Relaxed point defects in Sn3GeTe4 (R3m)

Each is one defect in a periodic cell, named by the atoms that it adds and removes. Nearby atoms may have rearranged, and its site needn't be the most stable one. Unless it was free, the lattice is the bulk crystal's, which may come from another functional.

One interstitial Ag atom (AgGe6Sn18Te24, charge +1), relaxed in r2SCAN+rVV10:
49
Lattice="0 -10.1835 -3.7037 0 0 11.111 -13.2288 -2.5459 -3.7037" pbc="T T T"
Te -10.931 -8.804 -5.078
Sn -6.695 -11.371 -3.912
Sn -11.092 -11.466 -3.787
Ge -13.163 -7.583 -3.729
Sn -8.749 -7.431 -3.587
Te -4.536 -10.426 -2.094
Te -8.937 -10.457 -2.026
Te -4.53 -2.944 -1.921
Te -8.959 -2.957 -1.838
Te -10.874 -6.302 -1.391
Te -6.62 -6.377 -1.296
Te -2 -6.335 -1.26
Sn -2.253 -1.165 -0.166
Sn -11.097 -8.931 -0.113
Ge -8.799 -5.082 -0.051
Ge -13.05 -12.512 0.033
Sn -6.713 -9.034 0.038
Sn -2.28 -9.008 -0.02
Sn -4.386 -5.024 0.129
Sn -13.181 -4.91 0.079
Te -0.152 -0.248 1.692
Te -8.966 -7.991 1.808
Te -4.555 -8.019 1.802
Te -0.119 -8.014 1.795
Te -2.088 -3.692 2.139
Te -6.514 -3.705 2.158
Te -10.843 -11.312 2.443
Te -10.924 -3.616 2.433
Te -6.675 -11.258 2.704
Ge -4.342 -2.457 3.132
Sn -6.733 -6.354 3.576
Sn -11.104 -6.298 3.633
Sn -2.254 -6.321 3.552
Sn -13.144 -9.9 3.849
Ge -8.966 -9.915 3.81
Sn -8.692 -2.288 3.824
Sn -4.327 -9.98 3.978
Te -4.517 -5.35 5.372
Te -8.958 -5.345 5.414
Te -0.112 -5.326 5.363
Ag -4.386 -2.459 5.638
Te -6.327 -8.633 6.088
Te -2.129 -8.626 6.098
Te -1.857 -1.178 6.209
Ge -4.281 -7.32 7.348
Sn -6.751 -3.854 7.444
Sn -2.173 -3.886 7.402
Sn -11.097 -3.812 7.357
Te -0.083 -2.946 9.273

One interstitial Ag atom (AgGe6Sn18Te24, charge -1), loosely relaxed in r2SCAN+rVV10:
49
Lattice="0 -10.1835 -3.7037 0 0 11.111 -13.2288 -2.5459 -3.7037" pbc="T T T"
Te -10.961 -8.479 -5.115
Sn -11.076 -11.254 -4.09
Sn -6.616 -11.42 -3.991
Ge -13.157 -7.307 -3.853
Sn -8.663 -7.408 -3.52
Sn -11.042 -4.215 -3.446
Te -8.879 -10.306 -2.379
Te -4.536 -10.544 -2.035
Te -4.451 -3.018 -2.004
Te -8.815 -3.099 -1.799
Te -1.947 -6.186 -1.346
Te -6.43 -6.458 -1.243
Te -10.607 -6.329 -1.155
Ge -12.989 -12.458 -0.304
Sn -11.275 -9.183 -0.3
Sn -2.371 -8.957 -0.2
Sn -2.277 -1.343 -0.083
Sn -6.796 -9.196 0.013
Ge -8.521 -5.079 0.08
Sn -9.808 -11.661 0.202
Sn -13.116 -5.015 0.226
Sn -4.246 -5.023 0.194
Te -0.134 -7.959 1.494
Te -9.116 -8.294 1.748
Te -4.643 -8.094 1.698
Te -0.193 -0.458 1.781
Te -10.882 -3.553 2.148
Te -6.268 -3.656 2.249
Te -2.048 -3.768 2.371
Te -6.556 -11.319 2.696
Te -10.83 -11.524 3.003
Sn -11.106 -6.239 3.427
Sn -6.751 -6.345 3.465
Sn -2.324 -6.475 3.559
Ge -4.226 -2.446 3.554
Ge -8.784 -10.011 3.921
Sn -4.199 -10.015 3.889
Sn -13.165 -9.95 3.983
Ag -7.635 -2.959 4.538
Te -0.158 -5.598 5.327
Te -4.549 -5.462 5.297
Te -9.007 -5.315 5.273
Te -6.246 -8.663 6.032
Te -1.935 -1.131 5.981
Te -2.011 -8.816 6.163
Sn -2.268 -3.827 7.201
Ge -4.2 -7.416 7.288
Sn -6.644 -3.954 7.413
Te -0.137 -2.805 8.985

One interstitial Ag atom (AgGe6Sn18Te24, atomic moments summing to 0.6 μB), loosely relaxed in r2SCAN+rVV10:
49
Lattice="0 -10.1835 -3.7037 0 0 11.111 -13.2288 -2.5459 -3.7037" pbc="T T T"
Te -10.96 -8.493 -5.192
Sn -11.111 -11.233 -4.067
Sn -6.606 -11.444 -3.988
Ge -13.15 -7.301 -3.929
Sn -8.679 -7.428 -3.577
Sn -11.085 -4.164 -3.575
Te -8.867 -10.296 -2.452
Te -4.533 -10.564 -2.014
Te -4.454 -3.006 -1.987
Te -8.902 -3.181 -1.811
Te -1.959 -6.167 -1.401
Te -6.483 -6.48 -1.26
Te -10.725 -6.458 -1.223
Ge -13.163 -12.44 -0.27
Sn -2.301 -8.911 -0.195
Sn -11.215 -9.145 -0.056
Sn -2.279 -1.341 -0.068
Sn -6.724 -9.184 0.019
Ge -8.634 -5.21 0.056
Sn -9.494 -11.669 0.161
Sn -13.145 -5.021 0.183
Sn -4.259 -5.044 0.166
Te -0.102 -7.859 1.535
Te -4.612 -8.072 1.71
Te -9.034 -8.237 1.836
Te -0.182 -0.45 1.774
Te -6.309 -3.711 2.172
Te -10.934 -3.376 2.225
Te -2.05 -3.799 2.359
Te -6.554 -11.324 2.771
Te -10.842 -11.531 2.891
Sn -11.105 -6.129 3.402
Sn -6.712 -6.392 3.495
Ge -4.267 -2.513 3.503
Sn -2.292 -6.474 3.606
Ge -8.822 -10.041 3.93
Sn -4.195 -9.992 3.92
Sn -13.176 -9.995 3.985
Ag -7.426 -3.051 4.603
Te -4.517 -5.453 5.34
Te -9.019 -5.305 5.265
Te -0.164 -5.558 5.419
Te -1.959 -1.094 5.912
Te -6.259 -8.688 6.046
Te -2.049 -8.817 6.185
Sn -2.266 -3.789 7.204
Ge -4.223 -7.442 7.302
Sn -6.651 -3.96 7.468
Te -0.141 -2.755 8.96

One interstitial F atom (FGe6Sn18Te24, charge -1), loosely relaxed in r2SCAN+rVV10:
49
Lattice="0 -10.1835 -3.7037 0 0 11.111 -13.2288 -2.5459 -3.7037" pbc="T T T"
Te -11.056 -8.735 -4.971
Sn -11.082 -11.48 -3.823
Ge -4.394 -7.894 -3.744
Sn -8.788 -7.463 -3.556
Te -4.574 -10.436 -2.091
Te -8.857 -2.888 -2.112
Te -8.977 -10.51 -1.981
Te -6.496 -6.166 -1.39
Te -2.08 -6.233 -1.347
Te -10.794 -6.148 -1.324
Sn -6.685 -8.862 -0.167
Ge -8.683 -4.858 -0.156
Sn -11.115 -8.856 -0.145
Sn -2.294 -8.948 -0.128
Ge -0.017 -4.938 -0.076
Sn -6.738 -1.372 -0.056
Ge -13.019 -12.498 -0.047
Sn -2.27 -1.368 -0.016
Sn -4.348 -4.84 0.144
Sn -13.131 -4.856 0.25
Te -4.547 -7.918 1.628
Te -0.084 -8.006 1.67
Te -8.993 -7.909 1.655
Te -0.12 -0.349 1.727
Te -10.854 -11.269 2.381
Te -6.675 -11.06 2.435
Te -10.851 -3.667 2.436
Te -6.246 -3.549 2.692
Te -2.234 -3.545 2.693
Ge -8.858 -9.872 3.634
Sn -11.113 -6.368 3.617
Sn -6.66 -6.356 3.586
Sn -2.284 -6.373 3.59
Sn -13.2 -10.03 3.835
Sn -4.365 -9.887 3.846
Sn -8.707 -2.313 3.921
Ge -4.284 -2.095 3.988
Te -8.971 -5.448 5.399
Te -0.161 -5.448 5.391
Te -4.512 -5.866 5.457
F -4.373 -2.973 5.815
Te -6.567 -8.929 6.019
Te -2.071 -8.921 6.043
Te -1.874 -1.022 6.199
Sn -6.496 -3.678 7.094
Sn -2.379 -3.769 7.228
Sn -11.077 -3.824 7.279
Te -0.18 -2.919 9.122
Te -4.549 -2.778 9.105

One interstitial F atom (FGe6Sn18Te24, charge +1), loosely relaxed in r2SCAN+rVV10:
49
Lattice="0 -10.1835 -3.7037 0 0 11.111 -13.2288 -2.5459 -3.7037" pbc="T T T"
Te -10.956 -8.726 -5.064
Te -12.707 -12.567 -5.035
Ge -13.214 -7.422 -3.843
Sn -11.221 -3.792 -3.685
Sn -8.759 -7.385 -3.613
Sn -11.105 -11.031 -3.383
Te -4.494 -10.432 -2.022
Te -8.965 -2.88 -1.89
Te -8.824 -10.437 -1.832
Te -1.983 -6.255 -1.359
Te -6.521 -6.241 -1.28
Te -10.744 -6.216 -1.249
Sn -2.492 -1.351 -0.428
Sn -6.657 -1.3 -0.151
Sn -11.151 -8.875 -0.064
Sn -6.675 -8.903 -0.069
Sn -2.201 -8.937 -0.097
Ge -13.185 -12.639 -0.006
Ge -8.692 -4.909 -0.02
Sn -4.328 -4.901 0.119
Sn -13.021 -4.863 0.284
F -0.627 -0.99 0.373
Te -8.981 -8.082 1.737
Te -4.582 -7.98 1.736
Te -0.211 -7.884 1.932
Te -1.997 -3.454 2.265
Te -10.858 -11.383 2.351
Te -6.595 -11.378 2.363
Te -10.937 -3.624 2.362
Te -6.315 -3.618 2.372
Sn -11.168 -6.36 3.457
Sn -6.761 -6.345 3.488
Sn -2.394 -6.144 3.513
Ge -4.225 -2.285 3.544
Ge -8.78 -10.132 3.627
Sn -4.404 -10.057 3.822
Sn -8.701 -2.442 3.943
Te -9.158 -5.425 5.333
Te -4.7 -5.452 5.365
Te -0.249 -5.428 5.388
Te -2.203 -8.77 5.906
Te -6.449 -8.779 5.998
Te -1.997 -1.154 6.069
Ge -4.378 -7.505 7.234
Sn -2.36 -3.896 7.162
Sn -6.885 -3.893 7.285
Sn -0.037 -7.532 7.453
Te -4.715 -2.996 8.979
Te -0.242 -2.981 8.979

One interstitial F atom (FGe6Sn18Te24, charge -3), relaxed in r2SCAN+rVV10:
49
Lattice="0 -10.1835 -3.7037 0 0 11.111 -13.2288 -2.5459 -3.7037" pbc="T T T"
Te -11.265 -8.994 -4.726
Sn -8.874 -7.467 -3.674
Sn -10.973 -12.016 -3.454
Te -8.814 -10.295 -2.4
Te -4.613 -9.986 -2.276
Te -0.094 -10.158 -2.229
Te -4.277 -3.259 -2.022
Te -8.799 -3.104 -1.907
Te -10.753 -6.137 -1.652
Te -6.472 -6.534 -1.335
Te -2.099 -6.844 -1.132
Te -0.382 -3.253 -0.844
Sn -11.337 -8.9 -0.715
Sn -6.631 -1.471 -0.484
Sn -2.342 -0.882 -0.272
Sn -2.391 -9.541 -0.055
Ge -8.644 -5.251 -0.092
Sn -6.692 -9.237 0.05
Sn -4.48 -5.035 0.207
Ge -0.239 -5.632 0.447
Sn -13.222 -4.91 0.386
Te -9.177 -8.024 1.153
Te -0.199 -8.611 1.889
Te -4.548 -8.239 1.867
Te -6.503 -3.384 1.874
Te -2.328 -2.749 2.265
Te -10.642 -11.175 2.455
Sn -2.376 -5.791 2.6
Te -10.373 -3.595 2.609
Ge -4.708 -1.887 3.3
Te -6.838 -11.042 3.446
Ge -9.343 -9.092 3.607
Sn -6.766 -6.671 3.635
Sn -13.131 -10.112 3.947
Sn -11.534 -7.357 3.939
Ge -12.67 -2.662 3.897
Sn -8.509 -1.74 4.052
Sn -4.304 -9.987 4.193
Te -4.501 -5 4.636
Te -0.318 -5.212 4.653
Te -9.443 -5.677 5.117
F -7.603 -3.32 5.165
Te -1.906 -8.221 5.697
Te -5.934 -8.224 6.017
Te -1.432 -1.692 6.664
Ge -3.86 -6.621 6.822
Sn -11.074 -3.938 7.213
Sn -6.626 -3.819 7.194
Sn -1.356 -4.344 7.786

One interstitial Cu atom (CuGe6Sn18Te24, charge +1), relaxed in r2SCAN+rVV10:
49
Lattice="0 -10.1835 -3.7037 0 0 11.111 -13.2288 -2.5459 -3.7037" pbc="T T T"
Te -11.018 -8.822 -4.953
Ge -13.198 -7.45 -3.811
Sn -11.11 -11.517 -3.738
Ge -4.304 -7.663 -3.614
Sn -8.78 -7.592 -3.469
Te -8.992 -2.78 -2.111
Te -8.968 -10.594 -1.955
Te -4.569 -10.678 -1.883
Te -10.821 -6.124 -1.463
Te -6.521 -6.03 -1.539
Te -2.03 -6.175 -1.39
Sn -6.696 -8.746 -0.267
Sn -11.15 -8.856 -0.225
Sn -2.268 -8.903 -0.197
Ge -8.724 -4.862 -0.214
Ge -13.11 -12.528 -0.06
Sn -2.291 -1.338 -0.075
Sn -4.33 -4.847 0.042
Sn -6.707 -1.441 0.012
Sn -13.121 -4.882 0.131
Te -9.02 -7.766 1.501
Te -4.52 -7.798 1.498
Te -0.135 -8.002 1.673
Te -0.165 -0.341 1.672
Te -10.758 -11.136 2.34
Te -6.587 -10.814 2.366
Te -10.887 -3.671 2.493
Te -2.136 -3.674 2.469
Te -6.358 -3.855 2.642
Sn -11.192 -6.397 3.507
Sn -2.283 -6.438 3.53
Ge -8.82 -9.638 3.556
Sn -6.678 -6.879 3.6
Sn -13.122 -9.975 3.838
Sn -4.224 -9.836 3.839
Ge -4.298 -2.457 3.768
Sn -8.696 -2.382 3.996
Cu -6.826 -4.648 5.112
Te -0.193 -5.454 5.343
Te -4.52 -5.78 5.484
Te -9.138 -5.634 5.467
Te -2.076 -8.827 6.144
Te -1.941 -1.048 6.056
Te -6.364 -8.958 6.239
Sn -2.326 -3.78 7.178
Sn -11.126 -3.743 7.166
Sn -6.757 -3.261 7.225
Te -4.566 -2.705 8.929
Te -0.197 -2.91 9.058

One interstitial Cu atom (CuGe6Sn18Te24, charge -1), loosely relaxed in r2SCAN+rVV10:
49
Lattice="0 -10.1835 -3.7037 0 0 11.111 -13.2288 -2.5459 -3.7037" pbc="T T T"
Te -10.989 -8.742 -5.088
Sn -10.974 -11.5 -3.899
Ge -13.198 -7.441 -3.867
Ge -4.376 -7.955 -3.684
Sn -8.737 -7.456 -3.58
Te -13.198 -10.362 -2.054
Te -8.816 -2.816 -1.972
Te -8.936 -10.448 -1.935
Te -4.491 -10.485 -1.834
Te -4.471 -2.807 -1.817
Te -10.765 -6.228 -1.371
Te -6.535 -6.201 -1.418
Te -2.072 -6.182 -1.406
Ge -13.044 -12.348 -0.156
Ge -8.695 -4.89 -0.156
Sn -11.169 -8.859 -0.095
Sn -6.7 -8.885 -0.094
Sn -2.227 -8.9 -0.085
Sn -6.757 -1.461 -0.019
Sn -2.219 -1.395 0.046
Sn -13.117 -4.941 0.235
Sn -4.355 -4.947 0.191
Te -4.516 -7.902 1.695
Te -9.045 -7.901 1.782
Te -0.062 -0.348 1.821
Te -10.926 -11.324 2.394
Te -6.749 -11.017 2.445
Te -10.903 -3.553 2.404
Te -6.41 -3.797 2.509
Te -2.108 -3.78 2.492
Ge -4.292 -2.485 3.544
Sn -6.742 -6.516 3.597
Sn -2.226 -6.526 3.594
Ge -9.031 -9.866 3.717
Sn -11.167 -6.228 3.662
Sn -4.338 -9.916 3.822
Sn -8.712 -2.29 3.957
Te -8.937 -5.372 5.427
Te -4.517 -5.923 5.52
Te -0.237 -5.419 5.498
Cu -4.399 -2.068 5.843
Te -1.863 -0.984 5.987
Te -6.52 -9.036 6.088
Te -2.09 -8.974 6.126
Sn -2.769 -3.795 6.968
Sn -6.218 -3.65 7.028
Sn -11.119 -3.887 7.287
Sn -0.019 -7.466 7.597
Te -0.153 -2.767 9.189

One interstitial Cu atom (CuGe6Sn18Te24, atomic moments summing to 0.5 μB), relaxed in r2SCAN+rVV10:
49
Lattice="0 -10.1835 -3.7037 0 0 11.111 -13.2288 -2.5459 -3.7037" pbc="T T T"
Te -11.004 -8.836 -4.95
Ge -13.203 -7.477 -3.813
Sn -11.113 -11.539 -3.739
Ge -4.272 -7.685 -3.591
Sn -8.795 -7.591 -3.441
Te -8.993 -2.731 -2.155
Te -8.986 -10.602 -1.954
Te -4.52 -10.601 -1.865
Te -6.504 -5.94 -1.584
Te -10.849 -6.107 -1.491
Te -2.034 -6.188 -1.382
Sn -6.702 -8.673 -0.341
Ge -8.736 -4.819 -0.27
Sn -11.18 -8.865 -0.234
Sn -2.297 -8.904 -0.159
Sn -2.281 -1.35 -0.079
Ge -13.064 -12.521 -0.035
Sn -6.688 -1.558 0.135
Sn -4.359 -4.908 0.174
Sn -13.118 -4.842 0.156
Te -9.003 -7.704 1.43
Te -4.587 -7.708 1.478
Te -0.12 -7.993 1.69
Te -0.177 -0.31 1.67
Te -10.731 -11.097 2.336
Te -6.558 -10.82 2.29
Te -10.853 -3.703 2.505
Te -2.143 -3.639 2.505
Te -6.309 -3.78 2.64
Ge -8.669 -9.524 3.499
Sn -11.188 -6.428 3.505
Sn -2.317 -6.427 3.535
Sn -6.759 -7.167 3.647
Sn -13.094 -9.974 3.82
Ge -4.291 -2.361 3.783
Sn -4.311 -9.971 4.019
Sn -8.667 -2.372 3.992
Cu -6.826 -4.781 4.973
Te -0.214 -5.434 5.332
Te -4.53 -5.815 5.503
Te -9.16 -5.659 5.47
Te -2.046 -8.834 6.123
Te -1.916 -1.004 6.088
Te -6.352 -9.037 6.333
Sn -11.157 -3.687 7.141
Sn -6.784 -3.338 7.14
Sn -2.349 -3.746 7.154
Te -4.605 -2.657 8.871
Te -0.203 -2.927 9.053

One interstitial Na atom (Ge6NaSn18Te24, charge +1), relaxed in r2SCAN+rVV10:
49
Lattice="0 -10.1835 -3.7037 0 0 11.111 -13.2288 -2.5459 -3.7037" pbc="T T T"
Te -11.005 -8.807 -4.987
Sn -6.712 -11.372 -3.969
Sn -11.144 -11.501 -3.757
Ge -13.197 -7.662 -3.639
Sn -8.806 -7.452 -3.557
Te -4.535 -10.389 -2.22
Te -8.962 -10.491 -2.067
Te -4.562 -2.989 -1.947
Te -9.005 -2.979 -1.844
Te -10.921 -6.273 -1.414
Te -6.6 -6.406 -1.316
Te -2.013 -6.406 -1.228
Sn -2.238 -1.138 -0.278
Sn -11.12 -8.94 -0.154
Sn -6.703 -9.085 0.019
Sn -2.31 -9.099 -0.01
Ge -8.819 -5.146 -0.048
Sn -13.197 -4.853 0.05
Ge -12.968 -12.523 0.073
Sn -4.383 -5.063 0.133
Te -0.17 -0.226 1.587
Te -8.959 -7.968 1.666
Te -4.562 -8.072 1.789
Te -0.165 -8.089 1.777
Te -6.441 -3.646 2.171
Te -2.126 -3.591 2.16
Te -10.83 -3.652 2.445
Te -10.773 -11.226 2.463
Te -6.745 -11.181 2.843
Ge -4.332 -2.305 3.157
Sn -6.727 -6.332 3.533
Sn -2.263 -6.279 3.505
Sn -11.079 -6.345 3.617
Sn -13.105 -9.866 3.818
Ge -8.919 -9.781 3.795
Sn -8.643 -2.273 3.815
Sn -4.348 -9.894 4.09
Te -4.534 -5.412 5.274
Te -0.117 -5.292 5.293
Te -8.967 -5.398 5.402
Na -4.359 -2.51 5.911
Te -2.083 -8.563 6.038
Te -6.364 -8.602 6.088
Te -1.749 -1.178 6.378
Ge -4.279 -7.304 7.302
Sn -11.091 -3.758 7.316
Sn -2.077 -3.973 7.483
Sn -6.857 -3.88 7.489
Te -0.05 -3.049 9.297

One interstitial Na atom (Ge6NaSn18Te24, charge -1), relaxed in r2SCAN+rVV10:
49
Lattice="0 -10.1835 -3.7037 0 0 11.111 -13.2288 -2.5459 -3.7037" pbc="T T T"
Te -10.633 -9.284 -5.557
Sn -11.124 -11.769 -3.92
Sn -8.755 -7.775 -3.742
Ge -4.69 -7.678 -3.617
Sn -11.317 -4.208 -3.595
Te -4.947 -10.36 -2.05
Te -9.038 -2.92 -2.139
Te -9.279 -10.44 -2.01
Te -6.694 -6.336 -1.723
Te -2.421 -5.808 -1.734
Te -10.499 -6.042 -0.888
Ge -12.554 -11.31 -0.581
Ge -0.13 -4.938 -0.483
Sn -4.747 -4.673 -0.318
Sn -6.838 -8.946 -0.022
Ge -8.378 -4.576 -0.023
Sn -2.547 -1.646 -0.016
Sn -7.011 -1.443 0.037
Sn -11.352 -8.68 0.083
Sn -2.454 -9.552 0.203
Sn -12.936 -4.99 0.418
Te -0.349 -7.67 0.694
Te -4.681 -7.519 1.303
Te -0.472 -0.723 1.865
Te -5.398 -11.06 2.016
Te -9.216 -8.195 2.015
Te -0.847 -4.447 2.274
Te -10.095 -3.853 2.306
Te -11.489 -11.758 2.372
Na -3.74 -4.883 2.783
Te -6.416 -3.315 2.927
Ge -9.255 -10.544 3.53
Sn -11.108 -6.278 3.571
Sn -6.946 -6.192 3.62
Ge -4.119 -1.869 3.607
Sn -3.867 -8.997 3.746
Sn -1.437 -7.121 3.738
Sn -8.814 -1.939 4.085
Te -9.134 -5.502 5.557
Te -4.818 -5.548 5.601
Te -6.531 -9.026 5.905
Te -0.291 -5.607 5.931
Te -2.35 -9.042 6.466
Te -1.452 -0.388 6.484
Sn -6.679 -3.409 6.718
Sn -2.469 -3.609 7.277
Sn -0.157 -7.788 7.956
Te -4.858 -2.523 8.825
Te -0.38 -2.471 9.079

One interstitial Na atom (Ge6NaSn18Te24, atomic moments summing to 0.5 μB), relaxed in r2SCAN+rVV10:
49
Lattice="0 -10.1835 -3.7037 0 0 11.111 -13.2288 -2.5459 -3.7037" pbc="T T T"
Te -10.929 -8.822 -4.952
Sn -6.733 -11.327 -4.001
Sn -11.166 -11.58 -3.775
Ge -13.151 -7.694 -3.593
Sn -8.773 -7.412 -3.529
Te -4.531 -10.255 -2.347
Te -9.007 -10.489 -2.123
Te -4.578 -3.156 -1.965
Te -9.045 -3.009 -1.91
Te -10.848 -6.223 -1.36
Te -6.554 -6.445 -1.195
Te -1.964 -6.589 -1.005
Sn -2.285 -0.97 -0.507
Sn -11.209 -8.918 -0.184
Sn -6.729 -9.16 0.028
Ge -8.778 -5.101 -0.002
Ge -12.875 -12.447 0.116
Sn -4.361 -5.098 0.243
Sn -2.31 -9.53 0.264
Te -0.269 -0.091 1.425
Te -9.028 -8.03 1.632
Te -4.596 -8.19 1.789
Te -0.18 -8.133 1.761
Te -2.077 -3.31 2.093
Te -6.371 -3.491 2.177
Te -10.732 -11.198 2.506
Te -10.768 -3.615 2.496
Te -6.642 -11.266 2.871
Ge -4.248 -2.051 3.15
Sn -2.313 -6.116 3.287
Sn -6.844 -6.246 3.399
Sn -11.188 -6.377 3.605
Ge -8.845 -9.805 3.809
Sn -8.589 -2.199 3.851
Sn -0.002 -2.336 3.982
Sn -13.196 -9.977 4.068
Sn -4.315 -9.931 4.155
Te -4.628 -5.337 5.046
Te -0.235 -5.146 5.116
Te -9.037 -5.435 5.33
Te -2.062 -8.304 5.908
Te -6.319 -8.505 6.039
Na -4.137 -2.586 5.951
Te -1.628 -1.253 6.575
Ge -4.237 -7.075 7.168
Sn -11.175 -3.75 7.276
Sn -6.855 -3.952 7.468
Sn -2.158 -4.583 7.653
Te -0.186 -3.164 9.257

One interstitial Fe atom (FeGe6Sn18Te24, charge +2, atomic moments summing to 3.7 μB), relaxed in r2SCAN+rVV10:
49
Lattice="0 -10.1835 -3.7037 0 0 11.111 -13.2288 -2.5459 -3.7037" pbc="T T T"
Te -10.911 -8.791 -5.133
Sn -11.112 -11.412 -3.776
Sn -6.67 -11.425 -3.798
Ge -13.052 -7.462 -3.819
Sn -8.748 -7.429 -3.597
Te -8.931 -10.447 -1.961
Te -8.984 -2.816 -1.863
Te -4.503 -10.545 -1.84
Te -10.814 -6.255 -1.375
Te -6.588 -6.21 -1.36
Te -1.945 -6.182 -1.329
Ge -13.141 -12.557 -0.1
Sn -11.056 -8.906 -0.138
Sn -6.698 -8.874 -0.066
Sn -2.279 -8.89 -0.091
Ge -8.768 -4.946 -0.097
Sn -2.29 -1.238 -0.06
Sn -13.179 -4.955 0.117
Sn -4.346 -4.873 0.051
Te -4.549 -7.854 1.739
Te -8.944 -7.961 1.826
Te -0.117 -7.91 1.808
Te -0.147 -0.292 1.779
Te -10.901 -11.351 2.323
Te -6.556 -11.324 2.312
Te -6.469 -3.769 2.304
Te -2.156 -3.774 2.328
Te -11.019 -3.645 2.325
Ge -4.338 -2.564 3.475
Ge -8.87 -10.044 3.636
Sn -6.74 -6.387 3.615
Sn -11.102 -6.307 3.604
Sn -2.267 -6.396 3.652
Sn -4.347 -9.967 3.828
Sn -8.758 -2.369 3.815
Sn -13.181 -10.026 3.871
Te -4.524 -5.39 5.532
Te -0.106 -5.383 5.479
Te -8.974 -5.325 5.452
Te -2.037 -1.173 5.953
Te -6.385 -8.761 6.096
Te -2.215 -8.734 6.148
Fe -4.25 -2.723 6.062
Sn -2.08 -3.932 7.347
Sn -11.106 -3.79 7.346
Ge -4.362 -7.448 7.427
Sn -6.798 -3.834 7.355
Te -4.549 -2.781 9.027
Te -0.051 -2.793 9.22

One interstitial Fe atom (FeGe6Sn18Te24, charge +4, atomic moments summing to 2.2 μB), loosely relaxed in r2SCAN+rVV10:
49
Lattice="0 -10.1835 -3.7037 0 0 11.111 -13.2288 -2.5459 -3.7037" pbc="T T T"
Te -11.017 -8.751 -5.073
Sn -6.883 -11.452 -3.837
Ge -13.134 -7.506 -3.791
Sn -11.187 -11.37 -3.738
Sn -8.73 -7.481 -3.655
Te -9.052 -10.361 -1.858
Te -9.004 -2.793 -1.873
Te -4.561 -10.472 -1.829
Te -4.622 -2.734 -1.823
Te -1.875 -6.365 -1.471
Te -10.763 -6.205 -1.363
Te -6.559 -6.179 -1.385
Sn -2.031 -1.307 -0.16
Ge -13.134 -12.568 -0.09
Sn -2.277 -8.995 -0.123
Sn -11.175 -8.862 -0.133
Sn -6.792 -8.831 -0.126
Ge -8.749 -4.864 -0.059
Sn -4.163 -5.316 0.015
Sn -13.016 -4.907 0.172
Fe -4.125 -2.768 0.777
Te -4.628 -7.917 1.747
Te -8.999 -7.939 1.809
Te -0.172 -7.924 1.849
Te -0.129 -0.283 1.823
Te -10.783 -11.412 2.201
Te -6.578 -11.326 2.319
Te -10.964 -3.663 2.311
Te -6.265 -3.668 2.364
Te -2.249 -3.579 2.47
Sn -6.676 -6.367 3.539
Ge -8.772 -10.067 3.562
Sn -11.058 -6.314 3.55
Sn -2.397 -6.317 3.611
Sn -13.083 -10.089 3.68
Sn -8.667 -2.331 3.792
Ge -4.376 -2.268 3.826
Sn -4.266 -10.088 3.854
Te -8.98 -5.336 5.45
Te -0.266 -5.331 5.466
Te -4.611 -5.455 5.569
Te -2.209 -8.867 6.019
Te -6.438 -8.837 5.977
Te -1.979 -1.176 6.031
Sn -11.066 -3.855 7.238
Ge -4.393 -7.57 7.338
Sn -6.799 -3.783 7.335
Sn -2.328 -3.838 7.291
Te -0.112 -2.856 9.206

One interstitial Fe atom (FeGe6Sn18Te24, atomic moments summing to 2.2 μB), loosely relaxed in r2SCAN+rVV10:
49
Lattice="0 -10.1835 -3.7037 0 0 11.111 -13.2288 -2.5459 -3.7037" pbc="T T T"
Te -10.909 -8.813 -5.062
Sn -11.047 -11.467 -3.778
Sn -6.625 -11.385 -3.791
Ge -13.135 -7.476 -3.797
Sn -8.738 -7.439 -3.568
Te -8.896 -10.467 -1.955
Te -8.905 -2.78 -1.909
Te -4.486 -10.531 -1.828
Te -10.779 -6.22 -1.366
Te -1.98 -6.251 -1.256
Te -6.585 -6.203 -1.334
Sn -11.074 -8.89 -0.139
Sn -6.674 -8.895 -0.057
Ge -8.735 -4.88 -0.108
Ge -13.208 -12.655 -0.035
Sn -2.269 -8.966 0.005
Sn -2.282 -1.179 -0.05
Sn -13.181 -4.953 0.109
Sn -4.342 -4.887 0.082
Te -4.556 -7.854 1.748
Te -8.967 -7.994 1.796
Te -0.094 -8.01 1.842
Te -0.129 -0.241 1.777
Te -10.944 -11.356 2.33
Te -6.546 -11.299 2.316
Te -6.497 -3.729 2.268
Te -2.132 -3.721 2.253
Te -11.044 -3.664 2.39
Ge -8.91 -10.076 3.642
Sn -6.77 -6.374 3.577
Sn -2.216 -6.379 3.58
Ge -4.358 -2.592 3.565
Sn -11.148 -6.328 3.663
Sn -4.369 -9.996 3.814
Sn -8.764 -2.386 3.831
Sn -13.198 -9.961 3.877
Te -0.094 -5.373 5.413
Te -4.544 -5.326 5.403
Te -8.983 -5.366 5.457
Te -2.03 -1.195 5.906
Fe -4.232 -2.635 5.966
Te -6.335 -8.688 6.13
Te -2.206 -8.683 6.16
Sn -2.271 -4.018 7.288
Sn -11.113 -3.834 7.341
Sn -6.666 -3.833 7.293
Ge -4.325 -7.342 7.398
Te -4.501 -2.801 9.05
Te -0.118 -2.834 9.213
